Relaxed point defects in PCu3S2Se2 (Fmm2)

Each is one defect in a periodic cell, named by the atoms that it adds and removes. Nearby atoms may have rearranged, and its site needn't be the most stable one. Unless it was free, the lattice is the bulk crystal's, which may come from another functional.

One S vacancy (Cu18P6S11Se12, charge -2), loosely relaxed in r2SCAN:
47
Lattice="-3.7419 7.6146 5.2598 -3.7419 7.6146 -5.2598 -7.4837 -7.6146 0" pbc="T T T"
P -7.465 3.769 -5.179
S -5.652 7.648 -4.155
S -9.268 3.763 -4.033
S -5.731 3.833 -3.962
Cu -10.06 -0.204 -3.47
Cu -5.536 1.891 -2.854
Cu -5.367 5.781 -2.847
Cu -5.638 9.455 -2.802
Cu -9.345 5.583 -2.66
Cu -9.246 2.127 -2.568
Se -3.291 6.054 -1.799
Se -7.583 -1.848 -1.319
Se -7.371 1.74 -1.273
Se -11.229 1.931 -1.322
Se -3.74 1.986 -1.311
Se -11.308 5.625 -1.288
Se -7.335 5.699 -1.329
Se -7.465 9.381 -1.236
Cu -10.606 7.544 -0.178
Cu -11.141 -0.123 0.027
P -7.448 -0.124 0.038
Cu -3.893 0.025 0.042
P -0.054 0.065 0.025
P -11.26 3.766 0.012
P -3.909 3.89 0.024
P -7.321 7.506 0.027
Cu -7.606 -3.832 0.062
Cu -7.427 11.425 0.112
Cu -7.42 3.746 0.156
S -9.484 3.783 1.195
S -5.613 7.497 1.244
S -9.18 -0.067 1.258
S -5.759 -0.101 1.32
S -2.112 3.736 1.26
S -12.885 3.84 1.252
S -9.006 7.502 1.323
S -5.545 3.537 1.441
Cu -9.466 -1.981 2.448
Cu -9.419 1.859 2.396
Cu -5.641 9.48 2.36
Cu -9.419 5.588 2.538
Cu -5.652 5.552 2.461
Cu -5.727 1.685 2.728
Se -11.298 1.856 3.872
Se -7.525 5.551 3.999
Se -3.813 5.8 3.963
Se -7.679 1.847 4.091

One Cu vacancy (Cu17P6S12Se12, charge -1), loosely relaxed in r2SCAN:
47
Lattice="-3.7419 7.6146 5.2598 -3.7419 7.6146 -5.2598 -7.4837 -7.6146 0" pbc="T T T"
P -7.489 3.802 -5.244
S -9.524 0.012 -4.009
S -9.22 3.787 -4.013
S -5.757 3.81 -4.021
S -5.445 7.591 -4.019
Cu -9.424 -1.901 -2.751
Cu -9.407 1.902 -2.757
Cu -5.641 1.892 -2.8
Cu -9.333 5.712 -2.806
Cu -5.54 5.678 -2.771
Cu -5.525 9.496 -2.755
Se -7.481 -1.823 -1.309
Se -7.485 1.822 -1.287
Se -3.733 1.983 -1.344
Se -11.239 5.636 -1.325
Se -7.497 5.807 -1.308
Se -7.486 9.439 -1.29
Se -11.233 1.934 -1.185
Se -3.744 5.684 -1.18
P -7.442 -0.013 0.046
P -11.225 3.8 -0.019
P -3.733 3.806 -0.02
Cu -7.487 -3.835 0.064
Cu -3.686 0.008 0.059
Cu -7.47 3.825 0.099
Cu -11.278 7.619 0.064
P -7.513 7.62 0.051
Cu -7.471 11.461 0.061
S -9.142 -0.024 1.187
S -5.676 0.009 1.223
S -12.955 3.848 1.228
S -9.508 3.834 1.231
S -5.455 3.77 1.232
S -2.015 3.763 1.237
S -9.293 7.608 1.214
S -5.829 7.621 1.208
Cu -9.335 -1.928 2.401
Cu -9.354 1.882 2.383
Cu -5.632 5.703 2.396
Cu -5.593 9.527 2.399
Cu -5.606 1.887 2.479
Cu -9.339 5.713 2.466
Se -11.224 1.81 3.916
Se -7.521 1.994 3.937
Se -3.757 5.809 3.897
Se -7.473 5.627 3.953
P -3.74 7.61 5.253

One P vacancy (Cu18P5S12Se12, charge -5), loosely relaxed in r2SCAN:
47
Lattice="-3.7419 7.6146 5.2598 -3.7419 7.6146 -5.2598 -7.4837 -7.6146 0" pbc="T T T"
S -9.396 -0.048 -4.05
S -9.188 3.768 -4.023
S -5.785 3.848 -3.99
S -5.612 7.63 -3.962
Cu -9.348 1.801 -2.891
Cu -9.212 -1.858 -2.831
Cu -5.643 1.903 -2.81
Cu -9.375 5.666 -2.813
Cu -5.645 5.78 -2.785
Cu -5.766 9.471 -2.779
Se -11.281 1.99 -1.405
Se -3.736 1.993 -1.366
Se -11.262 5.637 -1.35
Se -3.707 5.624 -1.388
Se -7.508 1.838 -1.298
Se -7.537 5.729 -1.282
Se -7.459 -1.93 -1.207
Se -7.551 9.584 -1.187
Cu -7.451 -4.003 0.015
P -7.513 -0.01 0.007
P -11.233 3.811 -0.023
P -3.718 3.793 -0.021
P -7.429 7.624 0.005
Cu -3.771 7.608 0.012
Cu -7.516 11.64 0.03
Cu -7.511 3.778 0.095
Cu -3.761 0.025 0.199
Cu -11.176 7.597 0.217
S -9.241 0.011 1.216
S -12.943 3.82 1.197
S -9.505 3.842 1.232
S -5.492 3.774 1.184
S -2.004 3.78 1.205
S -9.183 7.593 1.244
S -5.762 0.008 1.252
S -5.708 7.637 1.285
Cu -9.497 -1.925 2.414
Cu -5.431 5.671 2.413
Cu -9.452 1.924 2.46
Cu -5.618 1.906 2.465
Cu -9.326 5.707 2.519
Cu -5.408 9.566 2.485
Se -7.51 1.977 3.949
Se -7.416 5.661 3.943
Se -11.179 1.695 3.992
Se -3.737 5.899 3.958
P -7.464 3.816 5.253

One P vacancy (Cu18P5S12Se12, charge -3, atomic moments summing to 1.6 μB), loosely relaxed in r2SCAN:
47
Lattice="-3.7419 7.6146 5.2598 -3.7419 7.6146 -5.2598 -7.4837 -7.6146 0" pbc="T T T"
S -9.421 -0.006 -4.059
S -9.203 3.778 -4.022
S -5.778 3.822 -4.016
S -5.624 7.604 -3.965
Cu -9.235 -1.835 -2.869
Cu -9.338 1.822 -2.879
Cu -5.643 1.901 -2.8
Cu -9.369 5.677 -2.797
Cu -5.648 5.751 -2.799
Cu -5.745 9.469 -2.835
Se -11.266 1.976 -1.388
Se -3.739 1.994 -1.359
Se -3.704 5.623 -1.372
Se -7.46 -1.864 -1.25
Se -7.5 1.816 -1.281
Se -11.246 5.629 -1.318
Se -7.515 5.748 -1.293
Se -7.524 9.517 -1.243
Cu -7.468 -3.952 0.007
P -3.74 -3.79 -0.006
P -7.482 -0.011 0.03
P -11.235 3.792 -0.021
P -3.737 3.799 -0.026
P -7.439 7.618 0.025
Cu -7.513 11.606 0.004
Cu -11.218 -0.008 0.056
Cu -7.509 3.782 0.102
Cu -3.748 0.024 0.152
Cu -11.196 7.625 0.222
S -12.966 3.833 1.205
S -9.501 3.818 1.245
S -5.474 3.778 1.205
S -2.005 3.794 1.213
S -9.189 7.601 1.23
S -9.204 -0.01 1.255
S -5.731 -0.003 1.256
S -5.719 7.622 1.271
Cu -5.4 5.671 2.438
Cu -5.442 9.567 2.446
Cu -9.474 -1.946 2.461
Cu -9.471 1.921 2.486
Cu -5.646 1.896 2.477
Cu -9.316 5.703 2.485
Se -7.435 5.645 3.932
Se -11.241 1.689 3.987
Se -7.525 1.983 3.953
Se -3.728 5.955 3.984

One P vacancy (Cu18P5S12Se12, charge -4, atomic moments summing to 0.8 μB), loosely relaxed in r2SCAN:
47
Lattice="-3.7419 7.6146 5.2598 -3.7419 7.6146 -5.2598 -7.4837 -7.6146 0" pbc="T T T"
S -9.39 -0.036 -4.045
S -9.197 3.771 -4.018
S -5.768 3.842 -4.023
S -5.619 7.628 -3.959
Cu -9.343 1.808 -2.883
Cu -9.215 -1.857 -2.84
Cu -5.642 1.908 -2.812
Cu -9.367 5.669 -2.806
Cu -5.682 5.767 -2.792
Cu -5.762 9.465 -2.781
Se -11.271 1.987 -1.402
Se -3.744 1.988 -1.36
Se -3.724 5.625 -1.386
Se -7.502 1.819 -1.291
Se -11.256 5.628 -1.339
Se -7.537 5.728 -1.284
Se -7.446 -1.907 -1.231
Se -7.555 9.569 -1.199
Cu -7.476 -3.99 0.013
P -3.734 -3.79 -0.004
P -7.495 -0.019 0.022
P -11.234 3.804 -0.027
P -3.73 3.803 -0.03
P -7.426 7.632 0.004
Cu -3.758 7.614 0.03
Cu -7.484 11.649 -0.002
Cu -7.511 3.772 0.1
Cu -3.753 0.039 0.176
Cu -11.174 7.602 0.218
S -9.227 -0.001 1.23
S -12.946 3.82 1.213
S -9.494 3.828 1.245
S -5.485 3.776 1.191
S -2.02 3.78 1.203
S -9.173 7.599 1.233
S -5.748 0 1.258
S -5.711 7.634 1.282
Cu -9.493 -1.935 2.433
Cu -5.441 5.673 2.416
Cu -9.444 1.921 2.466
Cu -5.637 1.901 2.471
Cu -9.313 5.707 2.494
Cu -5.417 9.561 2.492
Se -7.435 5.655 3.949
Se -11.185 1.679 3.991
Se -7.516 1.978 3.96
Se -3.746 5.947 3.951

One P vacancy (Cu18P5S12Se12, charge -2, atomic moments summing to 0.8 μB), loosely relaxed in r2SCAN:
47
Lattice="-3.7419 7.6146 5.2598 -3.7419 7.6146 -5.2598 -7.4837 -7.6146 0" pbc="T T T"
S -9.406 -0.009 -4.022
S -9.209 3.793 -4.021
S -5.766 3.839 -4.036
S -5.626 7.606 -3.966
Cu -9.257 -1.867 -2.868
Cu -9.339 1.838 -2.882
Cu -5.65 1.918 -2.822
Cu -9.378 5.693 -2.791
Cu -5.688 5.752 -2.796
Cu -5.748 9.465 -2.837
Se -11.267 1.978 -1.394
Se -3.756 1.992 -1.36
Se -3.732 5.632 -1.371
Se -7.465 -1.871 -1.269
Se -7.494 1.811 -1.287
Se -11.252 5.631 -1.308
Se -7.529 5.75 -1.292
Se -7.524 9.507 -1.249
Cu -7.481 -3.967 0.001
P -3.747 -3.784 -0.01
P -7.477 -0.02 0.026
P -11.226 3.788 -0.026
P -3.738 3.802 -0.035
P -7.443 7.622 0.032
Cu -7.483 11.596 0.003
Cu -11.217 0.002 0.061
Cu -3.741 0.03 0.137
Cu -7.508 3.78 0.103
Cu -11.212 7.643 0.213
S -5.723 -0.004 1.247
S -12.963 3.812 1.222
S -5.465 3.786 1.209
S -2.009 3.794 1.211
S -9.193 7.601 1.227
S -9.201 -0.016 1.251
S -9.489 3.812 1.256
S -5.723 7.637 1.275
Cu -5.384 5.684 2.437
Cu -9.471 -1.949 2.471
Cu -9.453 1.918 2.479
Cu -5.643 1.891 2.471
Cu -9.321 5.702 2.478
Cu -5.43 9.566 2.501
Se -7.517 1.979 3.949
Se -7.439 5.642 3.924
Se -11.205 1.645 3.998
Se -3.723 5.971 3.988

One interstitial S atom (Cu18P6S13Se12, charge -2), relaxed in r2SCAN:
49
Lattice="-3.7419 7.6146 5.2598 -3.7419 7.6146 -5.2598 -7.4837 -7.6146 0" pbc="T T T"
S -9.374 -0.182 -4.055
S -5.339 7.586 -4.102
S -5.812 3.83 -4.038
S -9.334 3.389 -3.852
Cu -5.657 1.91 -2.877
Cu -5.48 5.7 -2.865
Cu -5.643 9.466 -2.891
Cu -9.116 -2.028 -2.69
Cu -9.346 1.531 -2.661
Cu -9.17 5.145 -2.465
Se -3.785 1.894 -1.354
Se -11.193 5.638 -1.366
Se -3.65 5.562 -1.383
Se -7.53 9.456 -1.395
Se -7.496 1.801 -1.255
Se -11.312 1.93 -1.344
Se -7.326 -1.792 -1.18
Se -7.303 5.746 -1.174
Cu -3.337 -0.19 -0.314
P -3.683 3.74 -0.055
Cu -11.25 7.755 -0.09
P -11.265 3.789 -0.046
Cu -3.872 7.493 0.015
P -14.832 7.594 0
P -7.55 7.637 -0.037
P -3.955 -3.395 0.14
Cu -7.61 3.752 0.124
Cu -7.551 11.384 0.067
Cu -7.435 -3.801 0.174
P -7.652 0.092 0.2
S -4.629 -1.54 0.866
S -5.39 3.896 1.12
S -9.3 7.644 1.135
S -5.803 7.805 1.133
S -9.502 0.004 1.235
S -12.989 3.816 1.175
S -1.992 3.789 1.208
S -9.604 3.825 1.252
S -6.418 0.332 1.726
Cu -5.24 5.909 2.121
Cu -9.366 -1.924 2.444
Cu -9.285 5.761 2.383
Cu -9.438 1.909 2.493
Cu -5.647 9.602 2.462
Cu -5.736 2.278 2.581
Se -7.201 5.545 3.434
Se -3.724 5.761 3.948
Se -11.275 1.845 3.985
Se -7.616 2.225 3.999

One interstitial S atom (Cu18P6S13Se12, charge -1, atomic moments summing to 0.8 μB), loosely relaxed in r2SCAN:
49
Lattice="-3.7419 7.6146 5.2598 -3.7419 7.6146 -5.2598 -7.4837 -7.6146 0" pbc="T T T"
S -5.314 7.583 -4.059
S -9.396 -0.116 -4.038
S -5.802 3.802 -4.026
S -9.35 3.42 -3.881
Cu -5.477 5.671 -2.858
Cu -5.659 9.475 -2.875
Cu -5.68 1.893 -2.83
Cu -9.153 -1.976 -2.714
Cu -9.393 1.607 -2.633
Cu -9.249 5.23 -2.562
Se -3.647 5.584 -1.372
Se -7.548 9.451 -1.39
Se -11.346 1.935 -1.314
Se -3.812 1.902 -1.317
Se -11.225 5.608 -1.321
Se -7.356 -1.787 -1.205
Se -7.51 1.811 -1.24
Se -7.369 5.797 -1.243
Cu -3.275 -0.198 -0.336
P -3.686 3.766 -0.051
P -11.273 3.769 0.004
Cu -3.874 7.512 0.05
P -14.84 7.598 -0.004
Cu -11.246 7.729 -0.048
P -7.548 7.659 -0.03
Cu -7.456 -3.803 0.137
P -3.904 -3.466 0.109
Cu -7.585 3.805 0.092
Cu -7.539 11.382 0.072
P -7.631 0.071 0.192
S -4.562 -1.595 0.792
S -5.409 3.896 1.116
S -9.288 7.644 1.146
S -9.478 -0.014 1.226
S -13.001 3.81 1.213
S -1.996 3.785 1.2
S -5.816 7.804 1.153
S -9.582 3.814 1.255
S -6.335 0.286 1.694
Cu -5.218 5.897 2.109
Cu -9.356 -1.936 2.433
Cu -9.269 5.748 2.394
Cu -9.412 1.887 2.475
Cu -5.739 2.262 2.549
Cu -5.664 9.585 2.509
Se -7.181 5.544 3.433
Se -3.706 5.768 3.95
Se -11.25 1.833 3.967
Se -7.608 2.182 4.003

One interstitial Se atom (Cu18P6S12Se13, charge -2), loosely relaxed in r2SCAN:
49
Lattice="-3.7419 7.6146 5.2598 -3.7419 7.6146 -5.2598 -7.4837 -7.6146 0" pbc="T T T"
P -11.207 0.006 -5.142
S -9.242 3.894 -4.082
S -9.418 -0.017 -4.023
S -5.869 3.84 -3.947
S -5.428 7.634 -3.905
Cu -9.263 -2.011 -2.924
Cu -5.46 1.88 -2.927
Cu -9.244 1.969 -2.946
Cu -5.63 9.576 -2.758
Cu -9.119 5.698 -2.738
Cu -5.666 5.74 -2.748
Se -7.356 -1.837 -1.532
Se -7.364 1.865 -1.499
Se -11.16 1.995 -1.407
Se -3.684 1.968 -1.366
Se -11.213 5.567 -1.356
Se -3.692 5.563 -1.399
Se -7.432 9.447 -1.187
Se -7.424 5.681 -1.143
Se -7.672 -5.659 -0.965
P -8.335 0.001 -0.622
Cu -10.59 -0.027 -0.293
P -3.776 -3.798 -0.02
Cu -3.493 0.004 0.013
P -11.182 3.758 -0.008
P -3.729 3.788 -0.006
Cu -11.206 7.631 -0.039
P -7.455 7.571 0.048
Cu -7.443 3.614 0.128
Cu -7.587 -3.487 0.164
Cu -7.556 11.262 0.33
S -12.882 3.664 1.22
S -9.46 3.69 1.243
S -5.421 3.769 1.249
S -9.234 7.586 1.165
S -5.756 7.551 1.196
S -5.266 -0.017 1.331
S -2.062 3.884 1.312
Se -7.662 -0.077 1.501
S -10.125 -0.03 1.858
Cu -9.191 5.648 2.293
Cu -5.433 1.895 2.479
Cu -5.535 5.675 2.459
Cu -5.49 9.382 2.465
Cu -9.669 2.025 2.724
Cu -9.62 -2.062 2.788
Se -7.515 2.037 3.867
Se -7.447 5.635 3.902
Se -3.938 5.661 4.284

One interstitial Se atom (Cu18P6S12Se13, charge -1, atomic moments summing to 0.8 μB), loosely relaxed in r2SCAN:
49
Lattice="-3.7419 7.6146 5.2598 -3.7419 7.6146 -5.2598 -7.4837 -7.6146 0" pbc="T T T"
P -11.215 -0.003 -5.165
S -9.243 3.895 -4.078
S -9.432 -0.008 -4.03
S -5.841 3.846 -3.946
S -5.444 7.627 -3.949
Cu -9.259 -1.994 -2.914
Cu -5.47 1.881 -2.931
Cu -9.253 1.976 -2.938
Cu -5.631 5.753 -2.758
Cu -5.602 9.548 -2.796
Cu -9.169 5.685 -2.712
Se -7.361 -1.843 -1.494
Se -7.365 1.872 -1.491
Se -11.171 1.99 -1.416
Se -3.707 1.972 -1.35
Se -3.688 5.574 -1.387
Se -11.209 5.558 -1.314
Se -7.416 5.695 -1.178
Se -7.389 9.449 -1.18
P -8.347 0.011 -0.65
Cu -10.619 -0.006 -0.268
P -3.759 -3.77 0.012
Cu -3.57 -0.001 0.015
P -11.18 3.73 0.003
P -3.736 3.789 -0.004
Cu -11.192 7.6 0.006
P -7.456 7.567 0.041
Cu -7.577 -3.564 0.129
Cu -7.448 3.64 0.113
Cu -7.53 11.3 0.305
S -12.878 3.687 1.221
S -9.451 3.708 1.24
S -5.436 3.737 1.246
S -9.219 7.575 1.179
S -5.766 7.554 1.199
S -2.048 3.867 1.29
S -5.302 -0.007 1.379
Se -7.683 -0.032 1.518
S -10.148 -0.041 1.869
Cu -9.195 5.646 2.325
Cu -5.579 5.658 2.427
Cu -5.547 9.406 2.446
Cu -5.447 1.9 2.562
Cu -9.562 1.984 2.687
Cu -9.559 -2.042 2.753
Se -7.488 2.037 3.94
Se -7.451 5.639 3.914
Se -11.378 1.931 4.204
Se -3.927 5.67 4.222

One interstitial Cu atom (Cu19P6S12Se12, charge +1), relaxed in r2SCAN:
49
Lattice="-3.7419 7.6146 5.2598 -3.7419 7.6146 -5.2598 -7.4837 -7.6146 0" pbc="T T T"
S -9.502 0.012 -4.061
S -5.469 7.602 -4.068
S -9.208 3.833 -4.049
S -5.77 3.806 -4.026
Cu -9.406 -1.903 -2.862
Cu -9.41 1.921 -2.878
Cu -5.64 1.904 -2.797
Cu -9.304 5.746 -2.805
Cu -5.642 5.711 -2.824
Cu -5.638 9.48 -2.801
Cu -7.505 7.618 -2.745
Se -7.54 1.812 -1.362
Se -7.543 -1.854 -1.349
Se -11.247 1.964 -1.325
Se -3.757 2.003 -1.342
Se -11.215 5.643 -1.314
Se -3.757 5.643 -1.318
Se -7.489 5.724 -1.196
Se -7.472 9.506 -1.169
P -7.544 -0.024 -0.074
Cu -3.745 0.003 0.021
P -11.214 3.803 -0.026
P -3.731 3.805 -0.011
Cu -7.501 -3.81 0.084
Cu -11.184 7.605 0.098
P -7.472 7.61 0.13
Cu -3.76 7.607 0.095
Cu -7.459 3.62 0.194
Cu -7.46 11.617 0.194
S -9.218 -0.028 1.198
S -5.782 0.021 1.183
S -12.925 3.796 1.226
S -9.506 3.802 1.226
S -5.442 3.778 1.246
S -2.026 3.79 1.237
S -9.211 7.593 1.295
S -5.735 7.622 1.298
Cu -9.296 -1.927 2.418
Cu -9.281 1.881 2.39
Cu -5.594 5.678 2.442
Cu -5.556 1.878 2.486
Cu -9.378 5.666 2.472
Cu -5.582 9.532 2.474
Se -11.185 1.855 3.914
Se -7.483 5.62 3.915
Se -3.72 5.812 3.896
Se -7.478 1.963 3.951
P -11.169 0.02 5.187
P -7.482 3.809 5.245

One interstitial P atom (Cu18P7S12Se12, charge +3), relaxed in r2SCAN:
49
Lattice="-3.7419 7.6146 5.2598 -3.7419 7.6146 -5.2598 -7.4837 -7.6146 0" pbc="T T T"
P -7.464 3.91 -5.208
S -9.206 3.781 -4.029
S -5.76 3.846 -3.984
S -5.429 7.626 -4
S -9.476 -0.002 -3.928
Cu -9.224 5.709 -2.872
Cu -9.334 -1.914 -2.779
Cu -9.273 1.892 -2.78
Cu -5.576 1.932 -2.806
Cu -5.646 5.745 -2.803
Cu -5.58 9.531 -2.811
Se -7.461 -1.812 -1.328
Se -7.433 1.848 -1.297
Se -11.216 1.946 -1.32
Se -3.748 1.976 -1.279
Se -11.1 5.481 -1.33
Se -3.76 5.617 -1.339
Se -7.497 5.771 -1.286
Se -7.472 9.43 -1.325
P -7.425 0.001 -0.052
P -3.747 3.829 0.01
P -14.942 7.614 -0.002
Cu -11.18 7.596 -0.018
P -7.512 7.616 -0.021
Cu -3.855 7.583 0.03
Cu -7.49 -3.745 0.108
P -11.224 3.697 0.065
Cu -7.509 3.798 0.115
Cu -7.5 11.351 0.107
Cu -3.739 0.047 0.168
S -9.319 -0.006 1.089
S -12.965 3.802 1.236
S -5.473 3.807 1.227
S -9.236 7.625 1.222
S -5.818 7.621 1.228
S -5.792 0.003 1.273
S -9.488 3.79 1.299
S -2.014 3.833 1.26
Cu -5.522 1.896 2.398
Cu -9.312 5.717 2.449
Cu -5.668 5.707 2.425
Cu -5.689 9.514 2.434
Cu -9.396 -1.892 2.495
Cu -9.44 1.88 2.498
P -9.143 -0.002 3.74
Se -7.397 2.115 3.922
Se -11.385 1.913 3.981
Se -7.488 5.729 3.978
Se -3.878 5.697 3.97

One interstitial P atom (Cu18P7S12Se12, charge +1), relaxed in r2SCAN:
49
Lattice="-3.7419 7.6146 5.2598 -3.7419 7.6146 -5.2598 -7.4837 -7.6146 0" pbc="T T T"
S -5.769 3.632 -4.234
S -9.502 0.042 -4.072
S -9.299 3.779 -4.126
S -5.441 7.603 -4.055
Cu -5.255 5.493 -3.123
Cu -9.36 1.924 -2.851
Cu -9.555 -1.853 -2.834
Cu -9.183 5.647 -2.79
Cu -5.74 1.92 -2.746
Cu -5.66 9.461 -2.717
P -7.598 7.106 -1.896
Se -7.181 5.001 -1.578
Se -7.608 -1.821 -1.36
Se -7.579 1.79 -1.252
Se -11.226 2.028 -1.32
Se -3.816 1.992 -1.32
Se -11.174 5.667 -1.323
Se -3.823 5.686 -1.236
Se -7.432 9.887 -1.14
P -7.596 -0.052 -0.017
P -3.775 3.785 0.028
P -11.211 3.859 0.009
Cu -7.617 -3.764 0.059
Cu -3.794 0.029 0.12
Cu -11.221 7.665 0.053
Cu -3.853 7.728 0.109
P -7.616 7.989 0.078
Cu -7.374 11.865 0.245
Cu -7.456 3.633 0.323
S -9.299 -0.041 1.215
S -5.866 -0.025 1.223
S -5.875 7.637 1.221
S -5.43 3.742 1.341
S -12.88 3.834 1.31
S -2.069 3.779 1.263
S -9.505 3.868 1.26
S -9.29 7.653 1.284
Cu -9.295 -1.932 2.441
Cu -9.386 1.895 2.354
Cu -5.693 5.698 2.425
Cu -9.404 5.726 2.521
Cu -5.643 9.492 2.468
Cu -5.499 1.8 2.596
Se -11.24 1.913 3.913
Se -7.552 1.977 3.869
Se -3.761 5.945 3.86
Se -7.514 5.674 3.958
P -11.213 0.106 5.21
P -7.543 3.795 5.187

One interstitial P atom (Cu18P7S12Se12, charge +2, atomic moments summing to 0.8 μB), loosely relaxed in r2SCAN:
49
Lattice="-3.7419 7.6146 5.2598 -3.7419 7.6146 -5.2598 -7.4837 -7.6146 0" pbc="T T T"
P -7.464 3.92 -5.201
S -5.347 7.652 -4.082
S -9.206 3.807 -4.007
S -5.759 3.861 -3.978
S -9.431 -0.014 -3.822
Cu -5.615 5.814 -2.874
Cu -5.607 9.517 -2.885
Cu -9.306 1.929 -2.75
Cu -5.578 1.934 -2.81
Cu -9.314 5.72 -2.823
Cu -9.334 -1.975 -2.745
Se -7.453 -1.817 -1.322
Se -11.263 1.938 -1.336
Se -7.433 1.868 -1.3
Se -3.763 1.966 -1.262
Se -11.135 5.477 -1.263
Se -3.78 5.589 -1.347
Se -7.481 5.768 -1.331
Se -7.461 9.425 -1.328
P -7.44 0.013 -0.06
P -3.751 3.822 0.013
P -7.514 7.598 -0.041
Cu -3.872 7.563 -0.021
Cu -7.48 -3.739 0.122
P -11.21 3.668 0.067
Cu -7.487 3.819 0.114
Cu -11.215 7.603 0.094
Cu -7.505 11.342 0.104
Cu -3.685 0.037 0.185
S -9.311 -0.005 1.02
S -12.965 3.78 1.232
S -5.47 3.8 1.239
S -9.216 7.617 1.233
S -5.814 7.614 1.209
S -5.792 0.005 1.265
S -9.461 3.766 1.3
S -2.019 3.865 1.266
Cu -5.545 1.891 2.428
Cu -5.677 5.712 2.415
Cu -5.724 9.498 2.421
Cu -9.444 -1.849 2.512
Cu -9.484 1.839 2.495
Cu -9.313 5.699 2.453
P -9.136 0.002 3.793
Se -3.887 5.668 3.95
Se -11.405 1.965 3.953
Se -7.423 2.116 3.954
Se -7.493 5.733 3.985
P -10.99 0.016 5.154

S in place of one Cu atom (Cu17P6S13Se12, charge +3), loosely relaxed in r2SCAN:
48
Lattice="-3.7419 7.6146 5.2598 -3.7419 7.6146 -5.2598 -7.4837 -7.6146 0" pbc="T T T"
S -9.494 -0.223 -4.177
S -9.162 4.075 -4.136
S -5.769 3.808 -4.018
S -5.484 7.603 -4.042
S -9.683 1.531 -3.295
Cu -5.627 5.701 -2.823
Cu -9.386 -1.933 -2.7
Cu -5.737 1.903 -2.741
Cu -9.297 5.814 -2.718
Cu -5.479 9.512 -2.746
Se -7.467 -1.74 -1.332
Se -3.781 1.954 -1.342
Se -11.217 5.618 -1.282
Se -3.782 5.643 -1.254
Se -7.452 5.793 -1.251
Se -7.435 9.468 -1.323
Se -7.507 1.857 -1.188
Se -11.215 1.93 -1.139
Cu -7.452 -3.761 0.028
P -3.731 3.767 -0.001
P -7.433 7.659 0.014
P -7.433 0.03 0.065
Cu -3.78 0.016 0.089
P -11.233 3.831 0.106
Cu -11.156 7.597 0.093
Cu -7.539 11.428 0.073
Cu -11.157 -0.053 0.232
Cu -7.519 3.806 0.172
S -5.441 3.737 1.234
S -13.013 3.843 1.238
S -1.967 3.758 1.209
S -9.151 7.661 1.238
S -9.152 -0.032 1.314
S -5.726 0.046 1.284
S -9.542 3.859 1.337
S -5.734 7.683 1.271
Cu -5.644 5.684 2.3
Cu -9.306 -2.002 2.439
Cu -9.308 1.905 2.444
Cu -9.305 5.786 2.481
Cu -5.63 9.587 2.512
Cu -5.595 1.903 2.569
Se -3.793 5.725 3.824
Se -11.219 1.839 3.931
Se -7.418 5.708 3.898
Se -7.517 1.993 3.996
P -3.936 7.538 5.072
P -7.447 3.903 5.228

S in place of one Cu atom (Cu17P6S13Se12, charge +1), loosely relaxed in r2SCAN:
48
Lattice="-3.7419 7.6146 5.2598 -3.7419 7.6146 -5.2598 -7.4837 -7.6146 0" pbc="T T T"
S -9.126 3.912 -3.99
S -5.749 3.869 -4.023
S -5.702 7.661 -3.985
S -8.861 0.836 -3.652
Cu -5.682 5.747 -2.78
Cu -5.695 1.996 -2.727
Cu -9.418 5.746 -2.732
Cu -5.488 9.566 -2.723
Cu -9.398 -2.249 -2.616
Se -11.015 2.118 -1.408
Se -7.478 -1.779 -1.304
Se -3.757 2.039 -1.337
Se -3.804 5.703 -1.251
Se -7.518 5.804 -1.251
Se -7.419 9.46 -1.317
Se -7.543 1.901 -1.208
Se -11.237 5.772 -1.174
P -0.389 -0.072 -0.078
P -3.752 -3.678 0.031
P -7.5 0.065 0.042
Cu -11.147 0.188 0.039
P -11.236 3.821 -0.004
P -3.727 3.844 0.011
P -7.358 7.656 0.014
Cu -7.501 11.458 0.05
Cu -3.896 0.074 0.063
Cu -7.424 -3.673 0.193
Cu -7.479 3.843 0.202
Cu -10.935 7.941 0.233
S -13.609 6.89 0.941
S -12.979 3.68 1.199
S -5.636 7.648 1.209
S -9.226 0.003 1.27
S -5.808 0.022 1.278
S -5.436 3.739 1.25
S -9.563 3.834 1.3
S -2.009 3.843 1.268
S -9.005 7.704 1.31
Cu -5.739 5.668 2.326
Cu -9.359 5.783 2.422
Cu -9.298 -1.921 2.52
Cu -9.398 1.89 2.487
Cu -5.569 1.882 2.527
Cu -5.533 9.473 2.536
Se -3.89 5.754 3.817
Se -7.5 2.093 3.926
Se -7.495 5.733 3.916
Se -11.222 1.855 4.1

S in place of one Cu atom (Cu17P6S13Se12, charge +2, atomic moments summing to 0.8 μB), loosely relaxed in r2SCAN:
48
Lattice="-3.7419 7.6146 5.2598 -3.7419 7.6146 -5.2598 -7.4837 -7.6146 0" pbc="T T T"
S -9.508 -0.258 -4.209
S -9.154 4.096 -4.127
S -5.767 3.81 -4.008
S -5.489 7.592 -4.047
S -9.679 1.53 -3.387
Cu -5.614 5.705 -2.821
Cu -5.492 9.498 -2.753
Cu -9.372 -1.942 -2.696
Cu -5.751 1.906 -2.737
Cu -9.273 5.828 -2.706
Se -7.47 -1.743 -1.305
Se -3.796 1.974 -1.332
Se -11.199 5.622 -1.278
Se -3.773 5.645 -1.255
Se -7.44 9.454 -1.319
Se -7.535 1.848 -1.176
Se -11.186 1.956 -1.186
Se -7.441 5.787 -1.233
Cu -7.449 -3.771 0.036
P -3.711 -3.71 -0.018
P -3.722 3.775 0.011
P -7.445 7.657 0.016
P -7.435 0.043 0.083
Cu -3.781 0.02 0.087
P -11.227 3.831 0.098
Cu -11.139 7.614 0.074
Cu -7.533 11.416 0.077
Cu -11.164 -0.021 0.19
Cu -7.499 3.804 0.198
S -5.431 3.745 1.246
S -13.009 3.837 1.242
S -1.963 3.753 1.218
S -9.16 -0.038 1.314
S -5.723 0.057 1.299
S -9.533 3.855 1.333
S -9.16 7.653 1.255
S -5.733 7.698 1.262
Cu -5.652 5.709 2.291
Cu -9.285 -2.001 2.444
Cu -9.329 1.9 2.439
Cu -9.327 5.779 2.493
Cu -5.641 9.588 2.513
Cu -5.616 1.912 2.572
Se -3.799 5.699 3.811
Se -11.219 1.807 3.936
Se -7.422 5.707 3.902
Se -7.53 2.014 4
P -3.935 7.505 5.073
